Relaxed structures from a DFT study of H at the Σ5 (001) twist grain boundary in fcc Rh

They can include metastable forms and reference structures, such as a clean host or a free molecule. Learned potentials proposed many of the starting structures, and made any amorphous part.

A periodic cell (HRh150), relaxed in r2SCAN with the first 20 atoms held:
151
Lattice="6.0093 6.0093 0 -6.0093 6.0093 0 -1.7949 2.9904 29.013" pbc="T T T"
Rh 1.199 3.612 0.053
Rh 1.199 9.621 0.053
Rh -1.803 6.61 1.849
Rh 4.206 6.611 1.849
Rh 0.623 1.818 2.097
Rh -0.586 4.186 2.097
Rh -4.228 5.393 2.096
Rh 1.781 5.392 2.096
Rh 0.623 7.827 2.097
Rh -3.02 9.035 2.098
Rh 2.989 9.035 2.098
Rh -0.586 10.195 2.097
Rh -1.814 4.178 28.816
Rh -4.18 5.386 28.814
Rh -3.021 7.82 28.818
Rh 2.988 7.82 28.818
Rh -5.389 9.029 28.817
Rh 0.62 9.029 28.817
Rh -1.814 10.187 28.816
Rh -4.18 11.394 28.814
Rh -1.206 2.391 3.912
Rh -2.401 4.822 3.914
Rh 3.609 4.822 3.914
Rh -0.013 6.012 3.914
Rh -3.595 7.207 3.914
Rh 2.414 7.206 3.914
Rh -1.206 8.401 3.911
Rh -0.012 12.022 3.915
Rh 1.203 3.607 3.952
Rh 1.203 9.616 3.951
Rh 0.6 1.797 5.824
Rh -0.61 4.209 5.824
Rh -4.204 5.417 5.829
Rh 1.805 5.417 5.829
Rh -1.803 6.61 5.824
Rh 4.208 6.61 5.825
Rh 0.599 7.805 5.824
Rh -2.997 9.013 5.823
Rh 3.012 9.011 5.823
Rh -0.608 10.218 5.824
Rh -1.196 2.405 7.722
Rh 1.196 3.608 7.726
Rh -2.411 4.804 7.722
Rh 0 6.011 7.724
Rh -3.599 7.218 7.724
Rh 2.409 7.217 7.723
Rh -1.196 8.414 7.72
Rh 1.195 9.616 7.727
Rh -2.411 10.812 7.723
Rh 0.001 12.019 7.723
Rh -0.6 4.215 9.623
Rh -4.207 5.411 9.622
Rh 1.802 5.411 9.622
Rh -1.805 6.604 9.62
Rh 4.203 6.606 9.617
Rh -5.403 7.811 9.623
Rh 0.608 7.812 9.625
Rh -3.013 9.018 9.626
Rh 2.998 9.018 9.623
Rh -0.601 10.225 9.625
Rh -1.204 2.405 11.496
Rh 1.206 3.616 11.536
Rh -2.41 4.815 11.534
Rh 0.017 6.002 11.531
Rh -3.617 7.194 11.531
Rh 2.399 7.204 11.533
Rh -1.204 8.414 11.481
Rh 1.213 9.635 11.534
Rh -2.42 10.831 11.531
Rh 0.007 12.018 11.534
Rh -0.615 4.188 13.356
Rh -1.791 6.593 13.358
Rh 4.217 6.635 13.357
Rh -5.431 7.829 13.357
Rh 0.621 7.829 13.358
Rh -3.023 9.002 13.355
Rh 3.028 9.002 13.354
Rh -0.615 10.239 13.357
Rh -4.206 5.409 13.612
Rh 1.803 5.409 13.612
H -1.197 8.422 13.735
Rh -1.198 2.395 15.407
Rh -1.198 8.402 15.506
Rh 0.015 4.82 15.658
Rh -2.421 5.965 15.664
Rh -4.781 7.19 15.651
Rh 1.241 7.177 15.662
Rh -3.637 9.629 15.664
Rh 2.384 9.617 15.654
Rh 0.028 10.841 15.667
Rh -2.409 11.986 15.655
Rh -1.796 4.181 17.478
Rh -4.202 5.399 17.519
Rh 1.807 5.399 17.518
Rh -0.599 6.608 17.483
Rh -2.994 7.806 17.484
Rh 3.024 7.807 17.479
Rh -5.419 9 17.48
Rh 0.6 9.001 17.484
Rh -1.796 10.199 17.483
Rh -0.6 12.626 17.478
Rh -1.196 2.394 19.395
Rh -0.005 4.796 19.393
Rh -2.391 6.002 19.393
Rh -4.806 7.209 19.395
Rh 1.205 7.209 19.395
Rh -1.196 8.403 19.395
Rh -3.6 9.597 19.393
Rh 2.411 9.597 19.393
Rh -0.005 10.807 19.393
Rh -2.391 12.013 19.393
Rh -1.802 4.199 21.291
Rh -4.202 5.4 21.291
Rh 1.807 5.4 21.291
Rh -0.59 6.602 21.294
Rh -2.999 7.796 21.29
Rh 3.009 7.798 21.291
Rh -5.404 9.009 21.29
Rh 0.604 9.011 21.29
Rh -1.805 10.207 21.29
Rh -0.592 12.61 21.295
Rh 0.01 4.799 23.192
Rh -2.398 5.995 23.192
Rh -4.804 7.209 23.192
Rh 1.206 7.209 23.192
Rh -7.213 8.404 23.187
Rh -1.204 8.404 23.187
Rh -3.601 9.605 23.189
Rh 2.408 9.606 23.189
Rh 0.009 10.808 23.192
Rh -2.399 12.005 23.192
Rh -1.79 4.2 25.088
Rh -4.204 5.408 25.088
Rh -0.598 6.603 25.086
Rh -2.999 7.797 25.087
Rh 3.011 7.797 25.087
Rh -5.412 9.003 25.088
Rh 0.597 9.003 25.088
Rh -1.79 10.209 25.088
Rh -4.204 11.418 25.088
Rh -0.598 12.612 25.086
Rh 0.001 4.814 27.001
Rh -2.387 6.006 26.999
Rh -4.817 7.2 27
Rh 1.193 7.199 27
Rh -7.203 8.392 27.001
Rh -1.194 8.392 27.001
Rh -3.601 9.607 26.962
Rh 2.408 9.607 26.962
Rh 0.001 10.823 27
Rh -2.387 12.016 26.999

A periodic cell (HRh150), relaxed in r2SCAN with the first 20 atoms held:
151
Lattice="6.0093 6.0093 0 -6.0093 6.0093 0 -1.7949 2.9904 29.013" pbc="T T T"
Rh 1.199 3.612 0.053
Rh 1.199 9.621 0.053
Rh -1.803 6.61 1.849
Rh 4.206 6.611 1.849
Rh 0.623 1.818 2.097
Rh -0.586 4.186 2.097
Rh -4.228 5.393 2.096
Rh 1.781 5.392 2.096
Rh 0.623 7.827 2.097
Rh -3.02 9.035 2.098
Rh 2.989 9.035 2.098
Rh -0.586 10.195 2.097
Rh -1.814 4.178 28.816
Rh -4.18 5.386 28.814
Rh -3.021 7.82 28.818
Rh 2.988 7.82 28.818
Rh -5.389 9.029 28.817
Rh 0.62 9.029 28.817
Rh -1.814 10.187 28.816
Rh -4.18 11.394 28.814
Rh -1.207 2.391 3.912
Rh -2.401 4.822 3.914
Rh 3.608 4.822 3.914
Rh -0.013 6.012 3.915
Rh -3.596 7.207 3.914
Rh 2.413 7.207 3.915
Rh -1.207 8.401 3.912
Rh -0.013 12.021 3.914
Rh 1.203 3.607 3.952
Rh 1.202 9.616 3.952
Rh 0.599 1.796 5.824
Rh -0.609 4.209 5.824
Rh -4.206 5.416 5.83
Rh 1.804 5.417 5.83
Rh -1.804 6.61 5.825
Rh 4.206 6.61 5.825
Rh 0.598 7.805 5.824
Rh -2.999 9.012 5.825
Rh 3.01 9.012 5.824
Rh -0.61 10.219 5.824
Rh -1.198 2.404 7.722
Rh 1.195 3.606 7.727
Rh -2.413 4.802 7.723
Rh -0.003 6.01 7.724
Rh -3.601 7.217 7.725
Rh 2.408 7.218 7.725
Rh -1.198 8.414 7.722
Rh 1.193 9.617 7.727
Rh -2.412 10.813 7.724
Rh -0.002 12.02 7.724
Rh -0.6 4.215 9.623
Rh -4.21 5.411 9.624
Rh 1.798 5.411 9.622
Rh -1.807 6.603 9.62
Rh 4.201 6.604 9.62
Rh -5.403 7.811 9.625
Rh 0.605 7.811 9.623
Rh -3.015 9.018 9.625
Rh 2.994 9.019 9.624
Rh -0.603 10.224 9.625
Rh -1.208 2.407 11.495
Rh 1.201 3.62 11.536
Rh -2.418 4.815 11.534
Rh 0.009 6.008 11.537
Rh -3.61 7.202 11.531
Rh 2.394 7.197 11.533
Rh -1.205 8.415 11.499
Rh 1.203 9.622 11.533
Rh -2.422 10.822 11.533
Rh 0.005 12.015 11.529
Rh -0.63 4.2 13.358
Rh -1.779 6.633 13.359
Rh 4.209 6.624 13.35
Rh 0.587 7.835 13.36
Rh -5.436 7.863 13.353
Rh -2.995 8.992 13.358
Rh 3.02 8.985 13.354
Rh -0.64 10.188 13.352
Rh -4.161 5.382 13.581
Rh 1.8 5.407 13.609
H 0.447 12.122 14.395
Rh -1.206 2.405 15.41
Rh -1.197 8.403 15.407
Rh 0.027 4.821 15.658
Rh -2.402 5.976 15.659
Rh -4.765 7.217 15.677
Rh 1.231 7.189 15.652
Rh -3.616 9.63 15.66
Rh 2.394 9.616 15.661
Rh 0.009 10.807 15.674
Rh -2.413 11.995 15.658
Rh -1.789 4.185 17.477
Rh -4.196 5.399 17.517
Rh 1.811 5.402 17.516
Rh -0.594 6.615 17.477
Rh -2.975 7.81 17.483
Rh 3.025 7.808 17.48
Rh -5.41 9.005 17.484
Rh 0.603 8.993 17.487
Rh -1.79 10.195 17.482
Rh -0.601 12.628 17.485
Rh -1.191 2.396 19.394
Rh 0.001 4.798 19.392
Rh -2.387 6.004 19.39
Rh -4.8 7.21 19.392
Rh 1.21 7.207 19.398
Rh -1.188 8.405 19.397
Rh -3.594 9.599 19.392
Rh 2.415 9.6 19.392
Rh 0.002 10.808 19.391
Rh -2.387 12.013 19.392
Rh -1.8 4.199 21.289
Rh -4.197 5.402 21.292
Rh 1.812 5.401 21.291
Rh -0.587 6.603 21.295
Rh -2.996 7.798 21.289
Rh 3.015 7.798 21.29
Rh -5.402 9.012 21.289
Rh 0.609 9.012 21.289
Rh -1.799 10.208 21.29
Rh -0.586 12.612 21.294
Rh 0.013 4.8 23.192
Rh -2.395 5.997 23.191
Rh -4.8 7.21 23.191
Rh 1.209 7.21 23.191
Rh -7.21 8.405 23.186
Rh -1.201 8.405 23.186
Rh -3.599 9.607 23.188
Rh 2.411 9.607 23.188
Rh 0.014 10.809 23.191
Rh -2.395 12.005 23.191
Rh -1.787 4.2 25.088
Rh -4.202 5.409 25.088
Rh -0.595 6.603 25.085
Rh -2.996 7.797 25.087
Rh 3.013 7.798 25.086
Rh -5.41 9.004 25.088
Rh 0.6 9.004 25.088
Rh -1.787 10.21 25.088
Rh -4.202 11.418 25.088
Rh -0.596 12.613 25.085
Rh 0.002 4.814 27
Rh -2.386 6.006 26.999
Rh -4.816 7.2 27
Rh 1.194 7.2 27
Rh -7.202 8.392 27.001
Rh -1.193 8.392 27.001
Rh -3.6 9.607 26.962
Rh 2.41 9.607 26.962
Rh 0.002 10.823 27
Rh -2.386 12.016 26.999

A slab (HRh150), relaxed in r2SCAN with the first 20 atoms held:
151
Lattice="6.0093 6.0093 0 -6.0093 6.0093 0 0 0 39.71" pbc="T T F"
Rh 0.605 3.029 19.661
Rh -1.831 4.188 19.656
Rh 4.178 4.187 19.656
Rh -4.195 5.39 19.652
Rh 1.814 5.39 19.652
Rh -3.036 7.826 19.664
Rh 2.973 7.825 19.664
Rh 0.605 9.038 19.661
Rh -0.605 6.606 19.913
Rh 5.404 6.606 19.913
Rh -3.582 3.59 21.702
Rh 2.427 3.589 21.702
Rh -1.147 4.804 21.945
Rh -2.357 7.175 21.948
Rh 3.652 7.175 21.948
Rh -1.147 10.813 21.945
Rh 0.012 2.368 21.956
Rh -4.791 6.016 21.954
Rh 1.218 6.016 21.954
Rh 0.012 8.377 21.956
H 0.563 2.919 5.831
Rh 1.189 1.208 6.471
Rh -1.208 2.408 6.472
Rh 2.388 3.606 6.477
Rh -0.006 4.802 6.476
Rh -2.414 6.009 6.487
Rh 3.594 6.008 6.487
Rh 1.194 7.213 6.485
Rh -1.21 8.408 6.485
Rh 2.389 9.618 6.486
Rh -0.015 10.813 6.485
Rh 0.591 3.005 8.337
Rh -1.82 4.208 8.31
Rh 4.189 4.203 8.299
Rh -4.221 5.413 8.3
Rh 1.794 5.415 8.312
Rh -0.609 6.603 8.3
Rh 5.395 6.604 8.309
Rh -3.01 7.809 8.31
Rh 2.999 7.815 8.301
Rh 0.59 9.013 8.306
Rh 1.191 1.198 10.215
Rh -1.214 2.401 10.215
Rh 2.394 3.606 10.213
Rh -0.013 4.807 10.215
Rh -2.415 6.01 10.214
Rh 3.595 6.01 10.215
Rh 1.184 7.209 10.218
Rh -1.213 8.417 10.216
Rh 2.393 9.609 10.215
Rh -0.007 10.816 10.216
Rh 0.589 3.004 12.124
Rh -1.813 4.206 12.124
Rh 4.197 4.206 12.124
Rh -4.217 5.408 12.124
Rh 1.792 5.408 12.124
Rh -0.613 6.61 12.129
Rh 5.397 6.609 12.128
Rh -3.016 7.81 12.123
Rh 2.993 7.81 12.124
Rh 0.589 9.014 12.121
Rh 1.192 1.207 14.023
Rh -1.218 2.402 14.024
Rh 2.392 3.605 14.021
Rh -0.006 4.807 14.024
Rh -2.415 6.002 14.021
Rh 3.595 6.002 14.021
Rh 1.19 7.216 14.023
Rh -1.219 8.413 14.024
Rh 2.393 9.613 14.021
Rh -0.004 10.817 14.024
Rh 0.582 3.001 15.922
Rh -1.806 4.207 15.921
Rh 4.204 4.207 15.921
Rh -4.219 5.415 15.923
Rh 1.79 5.416 15.923
Rh -0.612 6.61 15.921
Rh 5.397 6.61 15.921
Rh -3.013 7.804 15.923
Rh 2.996 7.804 15.923
Rh 0.582 9.01 15.922
Rh 1.179 1.198 17.841
Rh -1.208 2.39 17.839
Rh 2.392 3.604 17.799
Rh -0.015 4.819 17.836
Rh -2.4 6.013 17.839
Rh 3.609 6.013 17.838
Rh 1.179 7.207 17.841
Rh -1.208 8.4 17.839
Rh 2.392 9.613 17.8
Rh -0.015 10.829 17.837
Rh -0.57 0.582 23.81
Rh -1.785 2.991 23.772
Rh 0.644 4.186 23.772
Rh -2.976 5.38 23.771
Rh 3.033 5.38 23.771
Rh -0.57 6.591 23.81
Rh -4.171 7.808 23.774
Rh 1.838 7.808 23.774
Rh -1.785 9.001 23.772
Rh 0.644 10.196 23.772
Rh 0.032 2.395 25.686
Rh -3.574 3.589 25.687
Rh 2.436 3.589 25.686
Rh -1.173 4.783 25.685
Rh -4.769 5.99 25.686
Rh 1.241 5.99 25.686
Rh -2.379 7.196 25.686
Rh 3.63 7.196 25.686
Rh 0.032 8.404 25.686
Rh -1.173 10.792 25.685
Rh -0.569 0.584 27.585
Rh -1.772 2.982 27.582
Rh 0.632 4.195 27.582
Rh -2.968 5.391 27.582
Rh 3.041 5.391 27.582
Rh -0.57 6.593 27.585
Rh -4.181 7.795 27.582
Rh 1.828 7.795 27.582
Rh -1.772 8.991 27.582
Rh 0.632 10.205 27.582
Rh 0.031 2.387 29.494
Rh -3.574 3.589 29.49
Rh 2.435 3.589 29.49
Rh -1.171 4.79 29.494
Rh -4.775 5.992 29.494
Rh 1.234 5.992 29.494
Rh -2.373 7.194 29.494
Rh 3.636 7.194 29.495
Rh 0.031 8.396 29.494
Rh -1.171 10.799 29.494
Rh -0.57 0.584 31.4
Rh -1.771 2.989 31.398
Rh 0.632 4.188 31.398
Rh -2.975 5.391 31.399
Rh 3.035 5.391 31.399
Rh -0.57 6.593 31.4
Rh -4.174 7.795 31.399
Rh 1.835 7.795 31.399
Rh -1.771 8.998 31.398
Rh 0.632 10.197 31.398
Rh 0.031 2.387 33.221
Rh -3.574 3.589 33.221
Rh 2.435 3.589 33.221
Rh -1.171 4.79 33.221
Rh -4.777 5.992 33.221
Rh 1.233 5.992 33.221
Rh -2.372 7.195 33.221
Rh 3.637 7.195 33.221
Rh 0.031 8.396 33.221
Rh -1.171 10.8 33.221

A slab (HRh150), relaxed in r2SCAN with the first 20 atoms held:
151
Lattice="6.0093 6.0093 0 -6.0093 6.0093 0 0 0 39.71" pbc="T T F"
Rh 0.605 3.029 19.661
Rh -1.831 4.188 19.656
Rh 4.178 4.187 19.656
Rh -4.195 5.39 19.652
Rh 1.814 5.39 19.652
Rh -3.036 7.826 19.664
Rh 2.973 7.825 19.664
Rh 0.605 9.038 19.661
Rh -0.605 6.606 19.913
Rh 5.404 6.606 19.913
Rh -3.582 3.59 21.702
Rh 2.427 3.589 21.702
Rh -1.147 4.804 21.945
Rh -2.357 7.175 21.948
Rh 3.652 7.175 21.948
Rh -1.147 10.813 21.945
Rh 0.012 2.368 21.956
Rh -4.791 6.016 21.954
Rh 1.218 6.016 21.954
Rh 0.012 8.377 21.956
Rh 1.191 1.201 6.486
Rh -1.212 2.403 6.486
Rh 2.393 3.605 6.487
Rh -0.01 4.807 6.486
Rh -2.414 6.009 6.486
Rh 3.596 6.009 6.486
Rh 1.191 7.21 6.486
Rh -1.212 8.412 6.486
Rh 2.393 9.614 6.487
Rh -0.01 10.816 6.486
Rh 0.591 3.004 8.308
Rh -1.814 4.206 8.308
Rh 4.196 4.206 8.308
Rh -4.217 5.408 8.308
Rh 1.792 5.408 8.308
Rh -0.611 6.61 8.308
Rh 5.398 6.61 8.308
Rh -3.015 7.812 8.308
Rh 2.995 7.812 8.308
Rh 0.591 9.013 8.308
Rh 1.191 1.2 10.215
Rh -1.211 2.403 10.215
Rh 2.393 3.605 10.214
Rh -0.011 4.807 10.215
Rh -2.413 6.01 10.215
Rh 3.596 6.01 10.215
Rh 1.191 7.209 10.215
Rh -1.211 8.412 10.215
Rh 2.393 9.614 10.214
Rh -0.011 10.816 10.215
Rh 0.59 3.004 12.124
Rh -1.812 4.206 12.124
Rh 4.197 4.206 12.124
Rh -4.217 5.409 12.124
Rh 1.792 5.409 12.124
Rh -0.611 6.61 12.128
Rh 5.398 6.61 12.128
Rh -3.015 7.811 12.124
Rh 2.995 7.811 12.124
Rh 0.59 9.013 12.124
Rh 1.192 1.207 14.023
Rh -1.218 2.403 14.023
Rh 2.393 3.605 14.02
Rh -0.004 4.807 14.023
Rh -2.414 6.002 14.023
Rh 3.595 6.002 14.023
Rh 1.192 7.217 14.023
Rh -1.218 8.412 14.023
Rh 2.393 9.614 14.02
Rh -0.004 10.817 14.023
Rh 0.582 3.001 15.922
Rh -1.805 4.207 15.921
Rh 4.204 4.207 15.921
Rh -4.219 5.416 15.923
Rh 1.791 5.416 15.923
Rh -0.612 6.61 15.921
Rh 5.398 6.61 15.921
Rh -3.013 7.804 15.923
Rh 2.996 7.804 15.923
Rh 0.582 9.011 15.922
Rh 1.179 1.198 17.841
Rh -1.208 2.391 17.84
Rh 2.392 3.603 17.8
Rh -0.015 4.819 17.836
Rh -2.4 6.013 17.838
Rh 3.609 6.013 17.838
Rh 1.179 7.207 17.841
Rh -1.208 8.4 17.839
Rh 2.393 9.613 17.8
Rh -0.014 10.829 17.837
Rh -0.57 0.582 23.81
Rh -1.784 2.991 23.772
Rh 0.644 4.187 23.772
Rh -2.976 5.379 23.771
Rh 3.033 5.379 23.771
Rh -0.571 6.592 23.81
Rh -4.172 7.808 23.774
Rh 1.839 7.808 23.774
Rh -1.785 9.001 23.771
Rh 0.643 10.195 23.772
Rh 0.032 2.394 25.687
Rh -3.573 3.589 25.687
Rh 2.435 3.59 25.687
Rh -1.173 4.782 25.685
Rh -4.767 5.99 25.684
Rh 1.239 5.99 25.684
Rh -2.379 7.196 25.686
Rh 3.629 7.196 25.685
Rh 0.031 8.404 25.687
Rh -1.172 10.792 25.685
Rh -0.569 0.582 27.586
Rh -1.771 2.981 27.583
Rh 0.632 4.196 27.581
Rh -2.967 5.391 27.583
Rh 3.04 5.394 27.583
Rh -0.57 6.593 27.586
Rh -4.181 7.795 27.581
Rh 1.826 7.796 27.581
Rh -1.772 8.992 27.583
Rh 0.634 10.204 27.581
Rh 0.027 2.391 29.49
Rh -3.574 3.59 29.492
Rh 2.439 3.585 29.485
Rh -1.17 4.791 29.498
Rh -4.773 5.993 29.497
Rh 1.231 5.991 29.497
Rh -2.375 7.193 29.498
Rh 3.633 7.19 29.489
Rh 0.03 8.394 29.496
Rh -1.169 10.804 29.489
Rh -0.568 0.585 31.398
Rh -1.77 2.988 31.397
Rh 0.635 4.186 31.4
Rh -2.976 5.392 31.402
Rh 3.033 5.39 31.397
Rh -0.569 6.592 31.404
Rh -4.178 7.797 31.401
Rh 1.84 7.798 31.396
Rh -1.773 8.999 31.397
Rh 0.627 10.195 31.395
Rh 0.032 2.385 33.221
Rh 2.434 3.59 33.222
Rh -1.171 4.788 33.246
Rh -4.792 5.989 33.219
Rh 1.247 5.995 33.219
Rh -2.374 7.196 33.246
Rh 3.642 7.195 33.218
Rh 0.038 8.405 33.218
Rh 2.427 9.589 33.218
Rh -1.176 10.799 33.218
H -1.789 5.984 34.365

A slab (HRh149), relaxed in r2SCAN with the first 20 atoms held:
150
Lattice="6.0093 6.0093 0 -6.0093 6.0093 0 0 0 39.71" pbc="T T F"
Rh 0.605 3.029 19.661
Rh -1.831 4.188 19.656
Rh 4.178 4.187 19.656
Rh -4.195 5.39 19.652
Rh 1.814 5.39 19.652
Rh -3.036 7.826 19.664
Rh 2.973 7.825 19.664
Rh 0.605 9.038 19.661
Rh -0.605 6.606 19.913
Rh 5.404 6.606 19.913
Rh -3.582 3.59 21.702
Rh 2.427 3.589 21.702
Rh -1.147 4.804 21.945
Rh -2.357 7.175 21.948
Rh 3.652 7.175 21.948
Rh -1.147 10.813 21.945
Rh 0.012 2.368 21.956
Rh -4.791 6.016 21.954
Rh 1.218 6.016 21.954
Rh 0.012 8.377 21.956
Rh 1.19 1.202 6.487
Rh -1.213 2.404 6.487
Rh 2.392 3.606 6.487
Rh -0.011 4.808 6.487
Rh -2.415 6.01 6.487
Rh 3.595 6.01 6.487
Rh 1.19 7.211 6.487
Rh -1.213 8.413 6.487
Rh 2.392 9.615 6.487
Rh -0.011 10.817 6.487
Rh 0.59 3.005 8.308
Rh -1.815 4.207 8.308
Rh 4.195 4.207 8.308
Rh -4.218 5.408 8.308
Rh 1.791 5.408 8.308
Rh -0.612 6.61 8.308
Rh 5.397 6.61 8.308
Rh -3.016 7.812 8.309
Rh 2.993 7.812 8.308
Rh 0.59 9.014 8.308
Rh 1.19 1.201 10.216
Rh -1.212 2.404 10.216
Rh 2.392 3.606 10.214
Rh -0.012 4.807 10.216
Rh -2.415 6.011 10.216
Rh 3.595 6.011 10.216
Rh 1.19 7.21 10.216
Rh -1.212 8.413 10.216
Rh 2.392 9.615 10.214
Rh -0.012 10.817 10.216
Rh 0.589 3.005 12.124
Rh -1.813 4.206 12.124
Rh 4.196 4.207 12.124
Rh -4.218 5.409 12.124
Rh 1.792 5.409 12.124
Rh -0.612 6.61 12.128
Rh 5.397 6.61 12.128
Rh -3.016 7.811 12.124
Rh 2.994 7.811 12.124
Rh 0.589 9.014 12.124
Rh 1.191 1.208 14.023
Rh -1.218 2.403 14.023
Rh 2.392 3.606 14.02
Rh -0.005 4.808 14.023
Rh -2.415 6.003 14.023
Rh 3.594 6.003 14.023
Rh 1.191 7.217 14.023
Rh -1.218 8.413 14.023
Rh 2.392 9.615 14.02
Rh -0.005 10.818 14.023
Rh 0.582 3.002 15.922
Rh -1.806 4.208 15.921
Rh 4.204 4.208 15.921
Rh -4.219 5.416 15.923
Rh 1.79 5.416 15.923
Rh -0.612 6.611 15.921
Rh 5.397 6.611 15.921
Rh -3.013 7.804 15.923
Rh 2.996 7.804 15.923
Rh 0.582 9.011 15.922
Rh 1.179 1.198 17.841
Rh -1.209 2.391 17.84
Rh 2.392 3.603 17.8
Rh -0.015 4.82 17.837
Rh -2.4 6.014 17.838
Rh 3.609 6.013 17.838
Rh 1.179 7.207 17.841
Rh -1.208 8.4 17.839
Rh 2.392 9.613 17.8
Rh -0.015 10.829 17.837
Rh -0.569 0.585 23.809
Rh -1.785 2.993 23.767
Rh 0.645 4.186 23.773
Rh -2.979 5.379 23.771
Rh 3.033 5.38 23.771
Rh -0.57 6.591 23.81
Rh -4.17 7.808 23.775
Rh 1.837 7.81 23.775
Rh -1.787 9.001 23.766
Rh 0.641 10.196 23.772
Rh 0.034 2.394 25.684
Rh -3.578 3.589 25.685
Rh 2.439 3.589 25.686
Rh -1.175 4.78 25.687
Rh -4.77 5.99 25.687
Rh 1.24 5.991 25.683
Rh -2.382 7.192 25.686
Rh 3.631 7.199 25.686
Rh 0.028 8.406 25.686
Rh -1.173 10.796 25.686
Rh -0.57 0.594 27.591
Rh -1.773 2.983 27.583
Rh 0.635 4.198 27.579
Rh -2.971 5.381 27.586
Rh 3.042 5.396 27.579
Rh -0.57 6.592 27.581
Rh -4.175 7.793 27.588
Rh 1.826 7.797 27.579
Rh -1.773 8.991 27.582
Rh 0.621 10.206 27.588
Rh 0.032 2.384 29.481
Rh -3.574 3.589 29.489
Rh 2.427 3.604 29.484
Rh -1.164 4.789 29.491
Rh -4.776 5.988 29.501
Rh 1.232 5.996 29.509
Rh -2.373 7.203 29.481
Rh 3.62 7.195 29.496
Rh 0.031 8.387 29.499
Rh -1.171 10.798 29.491
Rh -0.585 0.589 31.375
Rh -1.768 2.99 31.379
Rh 0.643 4.224 31.417
Rh -2.966 5.393 31.375
Rh 2.999 5.401 31.422
Rh -0.541 6.58 31.419
Rh -4.174 7.803 31.37
Rh 1.824 7.76 31.423
Rh -1.778 9.001 31.374
Rh 0.63 10.187 31.381
Rh 0.044 2.4 33.191
Rh 2.439 3.546 33.199
Rh -3.581 3.582 33.224
Rh -1.203 4.788 33.195
Rh -4.778 6.008 33.191
Rh -2.367 7.185 33.191
Rh 3.688 7.197 33.198
Rh 0.015 8.427 33.223
Rh -1.188 10.813 33.192
H 1.251 8.998 34.346
